Relaxed structures from a DFT study of the etch step (*N)2(*NH)SiBr + H2O(g) → (*N)2SiBr(OH)···*NH2 (H2O adding across the Si-N back bond (to *NH)) on β-Si3N4(0001) with 6.0 NH2 and 6.0 NH per nm²

They can include metastable forms, forms that only their symmetry keeps from distorting, and reference structures, such as a clean host or a free molecule. Many lattices were held, and may come from another functional. Learned potentials proposed many of the starting structures, and made any amorphous part.

A slab (1 Br, 45 H, 68 N, 1 O and 45 Si atoms), relaxed in r2SCAN+rVV10 with the first 60 atoms held:
160
Lattice="13.1581 0 0 -6.5791 11.3953 0 0 0 25" pbc="T T F"
H 10.907 0.976 6
H 6.859 1.361 6
H 1.971 1.461 6
H 4.328 4.775 6
H 0.28 5.159 6
H 8.55 5.26 6
H -2.251 8.573 6
H 6.859 8.958 6
H 1.971 9.058 6
H 4.546 1.866 6.36
H -0.657 2.727 6.36
H 9.269 3.005 6.359
H -2.033 5.664 6.36
H 5.922 6.525 6.36
H 2.689 6.803 6.359
H 4.546 9.463 6.36
H -0.657 10.323 6.36
H -3.89 10.602 6.359
N 8.772 0 7.197
Si 10.487 0.212 7.197
Si 7.731 1.379 7.197
Si 1.52 2.207 7.197
N -0.203 2.392 7.197
N 4.609 2.426 7.197
N 8.752 2.779 7.197
N 2.193 3.798 7.197
Si 3.908 4.011 7.197
Si 1.152 5.177 7.197
Si 8.099 6.006 7.197
N -1.97 6.225 7.197
N 6.376 6.191 7.197
N 2.173 6.577 7.197
N -4.386 7.597 7.197
Si -2.672 7.809 7.197
Si 7.731 8.975 7.197
Si 1.52 9.804 7.197
N -0.203 9.989 7.197
N 4.609 10.023 7.197
N -4.406 10.375 7.197
N 4.386 0 8.649
N 10.985 1.02 8.649
N 1.97 1.372 8.649
N 6.783 1.406 8.649
Si 5.059 1.591 8.649
Si -1.152 2.42 8.649
Si 9.251 3.586 8.649
N -2.193 3.799 8.649
N 4.406 4.818 8.649
N 0.203 5.205 8.649
N 8.549 5.171 8.649
Si -1.52 5.389 8.649
Si 5.427 6.218 8.649
Si 2.672 7.384 8.649
N 4.386 7.597 8.649
N -2.173 8.617 8.649
N 1.97 8.969 8.649
N 6.782 9.003 8.649
Si 5.059 9.188 8.649
Si -1.152 10.017 8.649
Si -3.908 11.183 8.649
Si 10.491 0.198 10.099
Si 7.738 1.383 10.1
Si 1.508 2.211 10.097
N -0.219 2.387 10.098
N 4.616 2.412 10.097
N 8.759 2.789 10.095
N 2.192 3.8 10.125
Si 3.914 4 10.1
Si 1.161 5.194 10.1
Si 8.087 6.012 10.098
N -1.964 6.211 10.093
N 6.361 6.188 10.093
N 2.182 6.594 10.097
N -4.385 7.599 10.123
Si -2.665 7.798 10.101
Si 7.737 8.985 10.102
Si 1.505 9.802 10.107
N -0.219 9.989 10.093
N 4.622 10.011 10.097
N -4.406 10.394 10.094
N 2.195 11.393 10.123
Si 9.242 3.608 11.546
N 8.543 5.185 11.549
N 4.383 0 11.647
N 10.982 1.004 11.554
N 1.958 1.378 11.565
N 6.797 1.402 11.552
Si 5.08 1.581 11.553
Si -1.174 2.406 11.552
N 4.41 4.803 11.552
N 0.213 5.218 11.55
Si -1.506 5.39 11.554
Si 5.417 6.207 11.555
Si 2.665 7.412 11.561
N -2.171 8.6 11.552
N 1.952 8.981 11.562
N 6.797 8.997 11.553
Si 5.082 9.182 11.557
Si -1.163 10.003 11.554
Si -3.912 11.186 11.559
N -2.195 3.8 11.653
N 4.387 7.597 11.652
N -0.167 2.43 12.944
N 4.579 2.463 12.931
N 8.71 2.742 12.92
N 6.42 6.199 12.94
N -2.006 6.26 12.935
N 2.171 6.531 12.94
N -0.157 10.005 12.926
N 4.59 10.062 12.936
N -4.425 10.317 12.922
Si 10.467 0.217 13.016
Si 7.716 1.355 13.023
Si 1.52 2.252 12.979
Si 3.905 4.031 13.015
Si 1.141 5.176 13.011
Si 8.117 6.012 13.01
Si -2.679 7.833 13.023
Si 7.716 8.956 13.028
N 2.196 3.81 13.136
Si 1.533 9.8 13.05
N 8.771 0.003 13.167
N -4.381 7.593 13.173
H -0.482 3.14 13.611
H -2.371 5.625 13.642
H 2.926 6.478 13.625
H 6.093 6.895 13.614
H 4.349 1.845 13.702
H 9.245 3.011 13.735
H 4.309 9.436 13.686
H -3.765 10.389 13.691
H -0.544 10.595 13.659
N 4.31 4.918 14.434
N 0.151 5.065 14.422
N 8.646 5.171 14.443
N -2.231 8.711 14.436
N 6.742 8.825 14.439
N 11.008 0.937 14.507
N 6.76 1.309 14.452
H 11.971 1.261 14.473
N 1.957 9.016 14.498
H 5.277 5.166 14.587
H -0.47 5.838 14.618
H 1.835 8.021 14.597
H -1.249 8.852 14.631
H 6.162 2.081 14.705
H 8.096 4.361 14.702
H 6.099 9.548 14.732
H 10.433 1.677 14.89
Br 2.012 1.303 15.003
H 8.721 5.793 15.239
H 7.243 8.471 15.243
H 2.602 9.412 15.171
H 7.168 0.853 15.256
H 3.86 4.598 15.282
H 0.647 4.77 15.255
H -2.745 8.476 15.274
H 4.379 10.986 15.648
O 4.333 10.114 16.13
H 4.444 10.324 17.061

A slab (1 Br, 45 H, 68 N, 1 O and 45 Si atoms), relaxed in r2SCAN+rVV10 with the first 60 atoms held:
160
Lattice="13.1581 0 0 -6.5791 11.3953 0 0 0 25" pbc="T T F"
H 10.907 0.976 6
H 6.859 1.361 6
H 1.971 1.461 6
H 4.328 4.775 6
H 0.28 5.159 6
H 8.55 5.26 6
H -2.251 8.573 6
H 6.859 8.958 6
H 1.971 9.058 6
H 4.546 1.866 6.36
H -0.657 2.727 6.36
H 9.269 3.005 6.359
H -2.033 5.664 6.36
H 5.922 6.525 6.36
H 2.689 6.803 6.359
H 4.546 9.463 6.36
H -0.657 10.323 6.36
H -3.89 10.602 6.359
N 8.772 0 7.197
Si 10.487 0.212 7.197
Si 7.731 1.379 7.197
Si 1.52 2.207 7.197
N -0.203 2.392 7.197
N 4.609 2.426 7.197
N 8.752 2.779 7.197
N 2.193 3.798 7.197
Si 3.908 4.011 7.197
Si 1.152 5.177 7.197
Si 8.099 6.006 7.197
N -1.97 6.225 7.197
N 6.376 6.191 7.197
N 2.173 6.577 7.197
N -4.386 7.597 7.197
Si -2.672 7.809 7.197
Si 7.731 8.975 7.197
Si 1.52 9.804 7.197
N -0.203 9.989 7.197
N 4.609 10.023 7.197
N -4.406 10.375 7.197
N 4.386 0 8.649
N 10.985 1.02 8.649
N 1.97 1.372 8.649
N 6.783 1.406 8.649
Si 5.059 1.591 8.649
Si -1.152 2.42 8.649
Si 9.251 3.586 8.649
N -2.193 3.799 8.649
N 4.406 4.818 8.649
N 0.203 5.205 8.649
N 8.549 5.171 8.649
Si -1.52 5.389 8.649
Si 5.427 6.218 8.649
Si 2.672 7.384 8.649
N 4.386 7.597 8.649
N -2.173 8.617 8.649
N 1.97 8.969 8.649
N 6.782 9.003 8.649
Si 5.059 9.188 8.649
Si -1.152 10.017 8.649
Si -3.908 11.183 8.649
N 8.775 -0.001 10.125
Si 10.492 0.192 10.097
Si 7.733 1.385 10.109
Si 1.521 2.209 10.1
N -0.211 2.4 10.096
N 4.618 2.41 10.101
N 8.764 2.785 10.093
N 2.198 3.797 10.116
Si 3.92 3.996 10.101
Si 1.167 5.187 10.093
Si 8.081 6.013 10.099
N -1.959 6.222 10.083
N 6.354 6.185 10.098
N 2.178 6.595 10.099
N 8.768 7.599 10.113
Si -2.671 7.806 10.105
Si 7.735 8.986 10.103
Si 1.502 9.804 10.104
N -0.22 9.988 10.099
N 4.621 10.007 10.099
N -4.406 10.391 10.097
Si -1.209 2.425 11.495
Si 9.241 3.62 11.536
N 0.216 5.192 11.545
Si -1.502 5.4 11.532
N 11.005 0.996 11.561
N 1.936 1.374 11.562
N 6.803 1.416 11.567
Si 5.082 1.576 11.563
N -2.194 3.816 11.605
N 4.4 4.796 11.56
N 8.53 5.185 11.551
Si 5.411 6.199 11.564
Si 2.661 7.412 11.562
N -2.177 8.591 11.561
N 1.945 8.981 11.562
N 6.796 9.005 11.557
Si 5.082 9.177 11.562
Si -1.177 9.997 11.56
Si -3.911 11.188 11.563
N -2.197 11.393 11.62
N 4.382 7.594 11.654
N 4.524 2.429 12.936
N 8.793 2.727 12.905
N -2.007 6.236 12.916
N 6.413 6.195 12.95
N 2.158 6.543 12.95
N -0.177 10.016 12.943
N 4.563 10.042 12.947
N -4.406 10.319 12.935
Si 10.449 0.202 13.012
Si 1.57 2.2 13.028
N -0.217 2.455 12.987
Si 3.887 4.008 13.02
Si 1.147 5.18 13.004
Si 8.112 6.015 13.019
Si -2.675 7.806 13.048
Si 7.734 8.96 13.025
Si 1.51 9.812 13.029
N 8.755 0.003 13.143
Si 7.74 1.394 13.05
N 2.17 3.797 13.122
N -4.385 7.595 13.134
H -0.397 3.351 13.493
H -0.71 1.771 13.641
H -2.367 5.6 13.624
H 2.91 6.491 13.64
H 6.09 6.886 13.631
H 4.126 9.404 13.617
H 4.453 1.834 13.766
H 9.148 3.134 13.761
H -0.66 10.402 13.753
H -3.919 10.597 13.787
N 11.128 0.991 14.413
O 1.651 1.389 14.411
N 4.292 4.898 14.436
N 0.12 5.011 14.384
N 8.655 5.187 14.447
N 6.743 8.855 14.433
N 2.087 9.01 14.441
N 6.971 1.618 14.553
H 6.338 2.408 14.597
H 5.26 5.158 14.563
H -0.545 5.744 14.592
H 1.781 8.063 14.613
N -2.138 8.381 14.558
H 6.082 9.605 14.577
H -1.133 8.445 14.659
H 8.074 4.445 14.818
H 2.478 1.068 14.851
H 10.538 1.643 14.916
H 6.508 0.857 15.039
H -2.537 9.208 14.995
H 11.558 0.362 15.081
H 0.589 4.686 15.221
H 8.9 5.826 15.195
H 3.894 4.533 15.293
H 7.272 8.68 15.28
H 2.048 9.568 15.285
Br 4.178 0.159 15.72

A slab (1 Br, 45 H, 68 N, 1 O and 45 Si atoms), relaxed in r2SCAN+rVV10 with the first 60 atoms held:
160
Lattice="13.1581 0 0 -6.5791 11.3953 0 0 0 25" pbc="T T F"
H 10.907 0.976 6
H 6.859 1.361 6
H 1.971 1.461 6
H 4.328 4.775 6
H 0.28 5.159 6
H 8.55 5.26 6
H -2.251 8.573 6
H 6.859 8.958 6
H 1.971 9.058 6
H 4.546 1.866 6.36
H -0.657 2.727 6.36
H 9.269 3.005 6.359
H -2.033 5.664 6.36
H 5.922 6.525 6.36
H 2.689 6.803 6.359
H 4.546 9.463 6.36
H -0.657 10.323 6.36
H -3.89 10.602 6.359
N 8.772 0 7.197
Si 10.487 0.212 7.197
Si 7.731 1.379 7.197
Si 1.52 2.207 7.197
N -0.203 2.392 7.197
N 4.609 2.426 7.197
N 8.752 2.779 7.197
N 2.193 3.798 7.197
Si 3.908 4.011 7.197
Si 1.152 5.177 7.197
Si 8.099 6.006 7.197
N -1.97 6.225 7.197
N 6.376 6.191 7.197
N 2.173 6.577 7.197
N -4.386 7.597 7.197
Si -2.672 7.809 7.197
Si 7.731 8.975 7.197
Si 1.52 9.804 7.197
N -0.203 9.989 7.197
N 4.609 10.023 7.197
N -4.406 10.375 7.197
N 4.386 0 8.649
N 10.985 1.02 8.649
N 1.97 1.372 8.649
N 6.783 1.406 8.649
Si 5.059 1.591 8.649
Si -1.152 2.42 8.649
Si 9.251 3.586 8.649
N -2.193 3.799 8.649
N 4.406 4.818 8.649
N 0.203 5.205 8.649
N 8.549 5.171 8.649
Si -1.52 5.389 8.649
Si 5.427 6.218 8.649
Si 2.672 7.384 8.649
N 4.386 7.597 8.649
N -2.173 8.617 8.649
N 1.97 8.969 8.649
N 6.782 9.003 8.649
Si 5.059 9.188 8.649
Si -1.152 10.017 8.649
Si -3.908 11.183 8.649
N 8.776 0.001 10.127
Si 10.492 0.196 10.098
Si 7.733 1.386 10.109
Si 1.522 2.211 10.096
N -0.212 2.404 10.098
N 4.618 2.413 10.099
N 8.767 2.787 10.101
N 2.196 3.799 10.115
Si 3.919 4 10.101
Si 1.163 5.187 10.096
Si 8.084 6.011 10.099
N -1.958 6.221 10.09
N 6.359 6.186 10.093
N 2.174 6.594 10.097
N 8.771 7.596 10.111
Si -2.671 7.806 10.103
Si 7.734 8.981 10.1
Si 1.503 9.805 10.102
N -0.219 9.988 10.094
N 4.621 10.012 10.097
N -4.399 10.384 10.098
N 1.95 1.376 11.55
Si -1.2 2.434 11.505
N 4.397 4.812 11.548
N 6.786 8.981 11.544
N 4.387 0.003 11.63
N 11.005 1.008 11.561
N 6.797 1.408 11.562
Si 5.078 1.586 11.565
Si 9.234 3.614 11.555
N -2.195 3.82 11.639
N 0.214 5.189 11.551
N 8.538 5.188 11.554
Si -1.503 5.411 11.55
Si 5.412 6.207 11.554
Si 2.662 7.405 11.561
N 4.379 7.597 11.648
N -2.183 8.608 11.553
N 1.951 8.977 11.555
Si 5.078 9.176 11.556
Si -1.17 10.005 11.557
Si -3.908 11.185 11.563
N 4.552 2.463 12.93
N 8.753 2.73 12.929
N 6.417 6.209 12.935
N -1.995 6.275 12.934
N -0.163 10.007 12.936
N 4.569 10.047 12.943
N -4.444 10.338 12.937
Si 10.456 0.207 13.007
Si 7.714 1.376 13.045
Si 1.615 2.209 13.013
N -0.185 2.435 12.993
Si 3.906 4.04 13.025
Si 1.152 5.179 13.01
Si 8.111 6.028 13.014
N 2.158 6.545 12.952
Si -2.684 7.844 13.043
Si 7.718 8.962 13.016
Si 1.528 9.809 13.018
N 8.764 0.006 13.141
N 2.185 3.804 13.12
N -4.387 7.608 13.125
H -0.368 3.32 13.517
H -0.667 1.733 13.633
H 2.916 6.469 13.638
H 6.082 6.886 13.624
H 4.122 9.408 13.606
H -2.334 5.642 13.654
H -0.532 10.632 13.652
H 4.452 1.922 13.79
H 9.047 3.19 13.784
H -4.403 10.922 13.771
O 1.847 1.308 14.333
N 11.142 0.993 14.407
N 0.133 4.997 14.396
N 4.283 4.962 14.423
N 6.737 8.867 14.426
N 2.118 9.009 14.426
N 6.815 1.314 14.486
H 5.26 5.209 14.516
N 8.627 5.196 14.453
N -2.19 8.509 14.539
H -0.511 5.744 14.62
H 1.829 8.058 14.602
H -1.205 8.724 14.624
H 6.054 9.592 14.582
H 6.087 1.93 14.828
H 7.969 4.529 14.842
H 10.602 1.724 14.854
H -2.727 9.28 14.916
H 2.505 1.603 15.039
H 11.49 0.362 15.119
H 0.631 4.686 15.223
H 8.911 5.835 15.187
H 7.191 0.772 15.25
H 3.997 4.451 15.262
H 7.235 8.638 15.277
H 2.107 9.561 15.274
Br 4.006 2.093 16.363
